Relaxed crystal structures

Hf3Ru3SiP2 (P-62m), relaxed in r2SCAN:
{"group": "P-62m", "cell": {"a": 6.437, "c": 3.779}, "sites": [["Hf", "3f", 0.4235, 0, 0], ["Ru", "3g", 0.752, 0, 0.5], ["Si", "1a", 0, 0, 0], ["P", "2d", "1/3", "2/3", 0.5]]}

Ca3Ag3SiP2 (P-62m), relaxed in r2SCAN:
{"group": "P-62m", "cell": {"a": 7.112, "c": 4.112}, "sites": [["Ca", "3f", 0.4259, 0, 0], ["Ag", "3g", 0.7569, 0, 0.5], ["Si", "1a", 0, 0, 0], ["P", "2d", "1/3", "2/3", 0.5]]}

Sc3Ru3SiP2 (P-62m), relaxed in r2SCAN:
{"group": "P-62m", "cell": {"a": 6.605, "c": 3.589}, "sites": [["Sc", "3f", 0.4115, 0, 0], ["Ru", "3g", 0.752, 0, 0.5], ["Si", "1a", 0, 0, 0], ["P", "2d", "1/3", "2/3", 0.5]]}

Sc3Rh3SiP2 (P-62m), relaxed in r2SCAN:
{"group": "P-62m", "cell": {"a": 6.49, "c": 3.753}, "sites": [["Sc", "3f", 0.4224, 0, 0], ["Rh", "3g", 0.7522, 0, 0.5], ["Si", "1a", 0, 0, 0], ["P", "2d", "1/3", "2/3", 0.5]]}

Sc3Ru3BP2 (P-62m), relaxed in r2SCAN:
{"group": "P-62m", "cell": {"a": 6.57, "c": 3.394}, "sites": [["Sc", "3f", 0.3932, 0, 0], ["Ru", "3g", 0.7615, 0, 0.5], ["B", "1a", 0, 0, 0], ["P", "2d", "1/3", "2/3", 0.5]]}

Zr3Tc3SiP2 (P-62m), relaxed in r2SCAN:
{"group": "P-62m", "cell": {"a": 6.836, "c": 3.466}, "sites": [["Zr", "3f", 0.4075, 0, 0], ["Tc", "3g", 0.7481, 0, 0.5], ["Si", "1a", 0, 0, 0], ["P", "2d", "1/3", "2/3", 0.5]]}
